Relaxed structures: Sr2Pd4As3

Films of Sr2Pd4As3 with (100) faces were cut to different thicknesses. Each has the bulk's composition, and bare surfaces. Indices refer to the conventional cell of the ordered crystal (I-4m2). The in-plane lattice was held at the bulk's, and all atoms relaxed.

Sr2Pd4As3 (I-4m2), relaxed in PBEsol:
{"group": "I-4m2", "cell": {"a": 4.272, "c": 19.962}, "sites": [["As", "2c", 0, 0.5, 0.25], ["As", "4e", 0, 0, 0.4276], ["Pd", "4e", 0, 0, 0.3048], ["Pd", "4f", 0, 0.5, 0.0001], ["Sr", "4e", 0, 0, 0.128]]}

Sr2Pd4As3 (I-4m2), relaxed in r2SCAN+D3(BJ)-ATM:
{"group": "I-4m2", "cell": {"a": 4.297, "c": 20.045}, "sites": [["As", "2c", 0, 0.5, 0.25], ["As", "4e", 0, 0, 0.4276], ["Pd", "4e", 0, 0, 0.3047], ["Pd", "4f", 0, 0.5, 0.0001], ["Sr", "4e", 0, 0, 0.1283]]}

The (100) surface of Sr2Pd4As3 (I-4m2), 4.3 Å film, relaxed in r2SCAN:
18
Lattice="4.317 0 0 0.0002 20.1053 0 0 0 15.1399" pbc="T T F"
As 2.159 18.836 5.918
Pd 0 0.103 6.174
As 2.159 1.521 6.336
Pd 2.159 16.462 6.33
Sr 2.159 12.265 6.546
As 0 4.978 6.882
Sr 2.159 7.443 6.986
Pd 0 9.909 6.951
Pd 2.159 3.878 7.135
Pd 0 13.933 8.005
Sr 0 17.497 8.154
Pd 2.159 19.961 8.187
As 2.159 15.032 8.259
Sr 0 2.21 8.592
Pd 4.317 6.408 8.81
As 0 11.574 8.801
Pd 2.158 10.156 8.962
As 0 8.783 9.219

The (100) surface of Sr2Pd4As3 (I-4m2), 4.3 Å film, relaxed in PBEsol:
18
Lattice="4.2722 0.0002 0 0.0007 19.964 0 0 0 15.1399" pbc="T T F"
As 2.135 18.609 6.14
Pd 4.27 0.05 6.389
As 2.134 1.505 6.415
As 0 4.903 6.543
Sr 2.137 12.298 6.549
Pd 2.137 16.251 6.653
Sr 2.138 7.445 6.771
Pd 0.001 9.895 6.821
Pd 2.136 3.909 7.044
Pd 0.002 13.891 8.093
Pd 2.136 19.878 8.318
Sr 0 17.427 8.368
Pd 0.003 6.269 8.485
Sr 4.271 2.317 8.589
As 2.137 14.885 8.595
As 0.001 11.487 8.724
Pd 2.137 10.032 8.75
As 0.001 8.627 9

The (100) surface of Sr2Pd4As3 (I-4m2), 4.3 Å film, relaxed in r2SCAN+D3(BJ)-ATM:
18
Lattice="4.2974 0 0 0 20.0431 0 0 0 15.1399" pbc="T T F"
As 2.149 18.767 5.923
Pd 0 0.1 6.18
As 2.149 1.518 6.34
Pd 2.149 16.397 6.344
Sr 2.149 12.23 6.536
As 0 4.968 6.857
Pd 0 9.88 6.942
Sr 2.149 7.431 6.967
Pd 2.148 3.871 7.136
Pd 0 13.894 8.003
Sr 0 17.453 8.172
Pd 2.149 19.901 8.195
As 2.149 14.99 8.283
Sr 0 2.207 8.602
Pd 0 6.375 8.796
As 0 11.54 8.798
Pd 2.149 10.121 8.956
As 0 8.745 9.214

The (100) surface of Sr2Pd4As3 (I-4m2), 6.4 Å film, relaxed in r2SCAN:
27
Lattice="4.317 0 0 0.0002 20.1053 0 0 0 17.2764" pbc="T T F"
Pd 2.159 3.879 6.243
As 0 4.958 6.377
As 2.159 18.841 6.444
Pd 0 0.104 6.514
As 2.159 1.438 6.483
Sr 2.159 7.302 6.514
Sr 2.158 12.508 6.593
Pd 0 10.028 6.743
Pd 2.159 16.43 6.704
Pd 2.159 0.102 8.637
Sr 0 2.629 8.638
Pd 0 5.921 8.639
As 0 8.376 8.64
Pd 2.158 9.935 8.64
As 0 11.566 8.639
Pd 0 14.004 8.635
As 2.158 15.062 8.634
Sr 0 17.674 8.635
Pd 0 10.03 10.536
Pd 2.159 16.428 10.564
Sr 2.158 12.513 10.68
Pd 0 0.102 10.759
As 2.159 1.436 10.792
Sr 2.159 7.3 10.764
As 2.159 18.839 10.829
As 0 4.956 10.901
Pd 2.159 3.876 11.034

The (100) surface of Sr2Pd4As3 (I-4m2), 6.4 Å film, relaxed in PBEsol:
27
Lattice="4.2722 0.0002 0 0.0007 19.964 0 0 0 17.2764" pbc="T T F"
Pd 2.136 3.881 6.337
As 0 4.94 6.383
As 2.137 1.467 6.503
Sr 2.136 7.279 6.53
As 2.137 18.692 6.469
Pd 0.001 0.099 6.62
Sr 2.136 12.394 6.609
Pd 4.272 9.939 6.748
Pd 2.137 16.305 6.711
Pd 2.137 0.092 8.635
Sr 0 2.637 8.637
Pd 0 5.883 8.639
As 0 8.318 8.641
Pd 2.136 9.867 8.641
As 4.272 11.461 8.64
Pd 4.272 13.879 8.637
As 2.136 14.944 8.634
Sr 0.001 17.511 8.635
Pd 4.272 9.941 10.533
Pd 2.137 16.303 10.558
Pd 0.001 0.098 10.65
Sr 2.136 12.4 10.668
As 2.137 1.464 10.769
Sr 2.136 7.277 10.75
As 2.137 18.691 10.801
Pd 2.136 3.879 10.937
As 0 4.938 10.894

The (100) surface of Sr2Pd4As3 (I-4m2), 6.4 Å film, relaxed in r2SCAN+D3(BJ)-ATM:
27
Lattice="4.2974 0 0 0 20.0431 0 0 0 17.2764" pbc="T T F"
Pd 2.149 3.871 6.265
As 0 4.952 6.38
As 2.149 18.773 6.446
Pd 0 0.1 6.531
As 2.149 1.438 6.491
Sr 2.149 7.295 6.51
Sr 2.149 12.472 6.589
Pd 0 9.997 6.733
Pd 2.149 16.367 6.699
Pd 2.149 0.092 8.637
Sr 0 2.627 8.638
Pd 0 5.907 8.639
As 0 8.353 8.64
Pd 2.149 9.907 8.64
As 0 11.525 8.638
Pd 0 13.955 8.635
As 2.149 15.013 8.634
Sr 0 17.607 8.635
Pd 0 9.999 10.545
Pd 2.149 16.364 10.57
Pd 0 0.098 10.742
Sr 2.149 12.477 10.685
As 2.149 1.436 10.784
Sr 2.149 7.293 10.768
As 2.149 18.771 10.826
As 0 4.95 10.898
Pd 2.149 3.868 11.013

The (100) surface of Sr2Pd4As3 (I-4m2), 8.5 Å film, relaxed in r2SCAN:
36
Lattice="4.317 0 0 0 20.1053 0 0 0 19.4129" pbc="T T F"
As 2.159 18.907 6.349
Pd 0 0.151 6.429
Pd 2.159 3.919 6.442
Pd 2.159 16.478 6.419
As 2.159 1.455 6.46
As 0 5.042 6.491
Sr 2.159 12.37 6.587
Sr 2.159 7.34 6.676
Pd 0 9.997 6.771
Pd 0 13.954 8.393
As 2.159 15.088 8.361
Sr 0 17.542 8.4
Pd 2.159 0.019 8.594
Sr 0 2.65 8.61
Pd 2.159 9.969 8.715
As 0 11.516 8.737
Pd 0 5.986 8.803
As 0 8.459 8.8
Pd 2.159 16.039 10.608
As 2.159 18.511 10.611
As 2.159 1.463 10.675
Pd 0 20.022 10.696
Pd 0 10.071 10.817
Sr 2.159 12.703 10.802
Pd 2.159 3.901 11.018
Sr 2.159 7.489 11.011
As 0 5.035 11.05
Pd 2.159 20.05 12.64
Sr 0 17.394 12.736
Sr 0 2.316 12.824
As 2.159 15.095 12.921
Pd 0 6.425 12.993
Pd 2.159 10.204 12.983
As 0 11.508 12.951
Pd 0 13.972 12.97
As 0 8.854 13.062

The (100) surface of Sr2Pd4As3 (I-4m2), 8.5 Å film, relaxed in PBEsol:
36
Lattice="4.2722 0.0002 0 0.0007 19.964 0 0 0 19.4129" pbc="T T F"
As 2.137 18.765 6.345
Pd 2.137 16.362 6.438
Pd 0 0.155 6.519
As 2.136 1.491 6.478
As 0 5.025 6.513
Pd 2.136 3.922 6.553
Sr 2.137 12.244 6.613
Sr 2.136 7.325 6.695
Pd 0 9.899 6.822
Pd 0.001 13.838 8.39
As 2.137 14.974 8.368
Sr 0.001 17.402 8.405
Pd 2.136 0.014 8.576
Sr 0 2.641 8.637
Pd 0 5.943 8.811
As 0 8.394 8.834
Pd 2.137 9.892 8.775
As 0 11.423 8.764
As 2.136 1.442 10.648
Pd 2.137 15.926 10.601
As 2.137 18.376 10.578
Pd 0.001 19.874 10.637
Pd 0 9.996 10.835
Sr 2.136 12.623 10.774
Pd 2.136 3.856 11.022
As 0 4.992 11.044
Sr 2.136 7.42 11.007
Pd 2.137 19.881 12.59
Sr 0.001 17.307 12.717
Sr 0 2.263 12.798
Pd 2.136 10.138 12.892
As 0 11.474 12.933
Pd 0.001 13.905 12.855
As 2.137 15.008 12.899
Pd 0 6.38 12.974
As 0 8.783 13.067

The (100) surface of Sr2Pd4As3 (I-4m2), 8.5 Å film, relaxed in r2SCAN+D3(BJ)-ATM:
36
Lattice="4.2974 0 0 0 20.0431 0 0 0 19.4129" pbc="T T F"
As 2.149 18.839 6.346
Pd 0 0.148 6.443
Pd 2.149 16.416 6.415
As 2.149 1.46 6.467
Pd 2.149 3.916 6.474
As 0 5.04 6.497
Sr 2.149 12.327 6.592
Sr 2.149 7.339 6.673
Pd 0 9.963 6.779
Pd 0 13.907 8.409
As 2.149 15.04 8.362
Sr 0 17.481 8.402
Pd 2.149 0.014 8.587
Sr 0 2.644 8.615
Pd 2.149 9.936 8.735
As 0 11.476 8.749
Pd 0 5.967 8.809
As 0 8.429 8.811
Pd 2.149 15.988 10.603
As 2.149 18.451 10.6
As 2.149 1.455 10.663
Pd 0 19.957 10.676
Pd 0 10.036 10.825
Sr 2.149 12.665 10.796
Pd 2.149 3.886 11.003
As 0 5.019 11.049
Sr 2.149 7.459 11.01
Pd 2.149 19.984 12.633
Sr 0 17.361 12.738
Sr 0 2.305 12.82
As 0 11.482 12.944
Pd 0 13.938 12.937
As 2.149 15.062 12.914
Pd 0 6.395 12.997
Pd 2.149 10.17 12.968
As 0 8.818 13.066
